Relaxed structures: P4/mmm TiAlN2(110) [rock salt (100)] on P63mc BeO(10-10)

2 cells of TiAlN2(110) on 3 of BeO(10-10), with [001] along [0001]; the film is strained by +3.8% and −2.5% in the plane and −0.1% along its normal. The learned potential PET-MAD placed the film on the substrate, for up to three pairs of terminations. DFT then relaxed up to 6 Å on each side of the interface, with the rest of the substrate held and the rest of the film rigid, and the same atoms of each slab alone.

The strained slab of P4/mmm TiAlN2(110) [rock salt (100)] alone (12 Al, 24 N and 12 Ti atoms), relaxed in r2SCAN+rVV10:
48
Lattice="0 4.3662 0 -8.0661 0 0 0 0 24" pbc="T T F"
N -4.702 2.534 6.72
N -0.669 2.535 6.72
N -6.718 0.349 6.901
Al -4.702 0.346 6.943
N -2.685 0.349 6.901
Al -0.669 0.346 6.943
Ti -6.718 2.531 6.915
Ti -2.685 2.531 6.915
Al -6.718 0.348 8.915
N -4.702 0.349 8.929
Al -2.685 0.348 8.915
N -0.669 0.349 8.929
N -6.718 2.532 8.888
Ti -4.702 2.532 8.884
N -2.685 2.532 8.888
Ti -0.669 2.532 8.884
Ti -6.718 2.532 10.922
Ti -2.685 2.532 10.922
N -6.718 0.348 10.965
Al -4.702 0.349 10.973
N -2.685 0.348 10.965
Al -0.668 0.349 10.973
N -4.702 2.532 10.968
N -0.669 2.532 10.968
Al -6.717 0.348 13.011
Al -2.684 0.348 13.011
N -4.702 0.35 13.02
N -0.669 0.35 13.02
N -6.719 2.532 13.01
Ti -4.702 2.53 13.039
N -2.686 2.532 13.01
Ti -0.669 2.53 13.039
N -6.719 0.349 15.036
N -2.686 0.349 15.036
Ti -6.72 2.529 15.041
Ti -2.687 2.529 15.041
Al -4.701 0.348 15.06
Al -0.668 0.348 15.06
N -4.703 2.531 15.099
N -0.67 2.531 15.099
Al -6.717 0.346 17.036
Al -2.684 0.346 17.036
Ti -4.702 2.531 17.05
Ti -0.669 2.531 17.05
N -4.703 0.348 17.066
N -0.67 0.348 17.066
N -6.719 2.531 17.266
N -2.686 2.531 17.266
